Relaxed structures from a DFT study of CH3NH adsorbed on W(110)

They can include metastable forms and reference structures, such as a clean host or a free molecule. Learned potentials proposed many of the starting structures, and made any amorphous part.

A slab (CH4NW64), relaxed in rev-vdW-DF2 with the first 32 atoms held:
70
Lattice="10.9878 0 0 -3.6626 10.3594 0 0 0 22.5" pbc="T T F"
W 0 0 6
W 2.747 0 6
W 5.494 0 6
W 8.241 0 6
W -0.916 2.59 6
W 1.831 2.59 6
W 4.578 2.59 6
W 7.325 2.59 6
W -1.831 5.18 6
W 0.916 5.18 6
W 3.663 5.18 6
W 6.41 5.18 6
W -2.747 7.769 6
W 0 7.769 6
W 2.747 7.769 6
W 5.494 7.769 6
W 0.916 1.295 8.243
W 3.663 1.295 8.243
W 6.41 1.295 8.243
W 9.156 1.295 8.243
W 0 3.885 8.243
W 2.747 3.885 8.243
W 5.494 3.885 8.243
W 8.241 3.885 8.243
W -0.916 6.475 8.243
W 1.831 6.475 8.243
W 4.578 6.475 8.243
W 7.325 6.475 8.243
W -1.831 9.064 8.243
W 0.916 9.064 8.243
W 3.663 9.064 8.243
W 6.41 9.064 8.243
W 2.748 0 10.477
W 5.493 0.003 10.487
W 1.823 2.599 10.501
W 4.57 2.6 10.492
W 7.322 2.591 10.489
W 10.06 2.591 10.487
W -1.823 5.169 10.493
W 0.924 5.171 10.501
W 3.674 5.179 10.484
W 6.413 5.177 10.489
W -0.002 7.77 10.477
W 2.748 7.772 10.486
W 5.495 7.77 10.491
W 8.241 7.767 10.486
W 4.576 10.358 10.492
W 7.324 10.356 10.487
W 0.899 1.236 12.619
W -0.905 6.482 12.648
W 1.844 6.523 12.625
W 0.909 9.077 12.648
W 3.643 1.284 12.652
W 6.404 1.3 12.654
W 9.148 1.298 12.655
W 0.003 3.908 12.748
W 2.742 3.866 12.739
W 5.475 3.887 12.657
W 8.261 3.884 12.66
W 4.591 6.473 12.65
W 7.33 6.471 12.656
W -1.826 9.051 12.653
W 3.669 9.071 12.66
W 6.403 9.059 12.661
N 1.392 3.897 14.441
H 1.457 2.984 14.907
H 1.383 5.94 15.05
C 1.381 4.928 15.501
H 2.272 4.837 16.142
H 0.47 4.856 16.117

A slab (CH4NW64), relaxed in rev-vdW-DF2 with the first 32 atoms held:
70
Lattice="10.9878 0 0 -3.6626 10.3594 0 0 0 22.5" pbc="T T F"
W 0 0 6
W 2.747 0 6
W 5.494 0 6
W 8.241 0 6
W -0.916 2.59 6
W 1.831 2.59 6
W 4.578 2.59 6
W 7.325 2.59 6
W -1.831 5.18 6
W 0.916 5.18 6
W 3.663 5.18 6
W 6.41 5.18 6
W -2.747 7.769 6
W 0 7.769 6
W 2.747 7.769 6
W 5.494 7.769 6
W 0.916 1.295 8.243
W 3.663 1.295 8.243
W 6.41 1.295 8.243
W 9.156 1.295 8.243
W 0 3.885 8.243
W 2.747 3.885 8.243
W 5.494 3.885 8.243
W 8.241 3.885 8.243
W -0.916 6.475 8.243
W 1.831 6.475 8.243
W 4.578 6.475 8.243
W 7.325 6.475 8.243
W -1.831 9.064 8.243
W 0.916 9.064 8.243
W 3.663 9.064 8.243
W 6.41 9.064 8.243
W 0.002 0.002 10.486
W 2.75 0 10.487
W 8.236 0.011 10.484
W -0.916 2.591 10.491
W 1.83 2.587 10.492
W 4.58 2.587 10.489
W 7.322 2.592 10.489
W 0.913 5.177 10.487
W 3.668 5.169 10.487
W 6.397 5.183 10.493
W 9.154 5.178 10.486
W -2.746 7.767 10.477
W 0 7.771 10.477
W 2.759 7.764 10.501
W 5.483 7.774 10.501
W 1.843 10.355 10.492
W 1.782 6.439 12.619
W 7.329 6.486 12.648
W -1.817 9.062 12.648
W 6.451 9.092 12.625
W 0.92 1.303 12.66
W 3.669 1.291 12.654
W 6.418 1.277 12.656
W 9.151 1.307 12.65
W -0.003 3.876 12.661
W 2.753 3.878 12.655
W 5.486 3.903 12.66
W 8.236 3.887 12.656
W -0.931 6.475 12.653
W 4.6 6.485 12.748
W 0.912 9.042 12.652
W 3.647 9.053 12.74
N 4.123 7.788 14.442
H 3.24 7.544 14.904
H 6.054 8.449 15.06
C 5.096 8.115 15.506
H 5.324 7.231 16.123
H 4.715 8.927 16.144
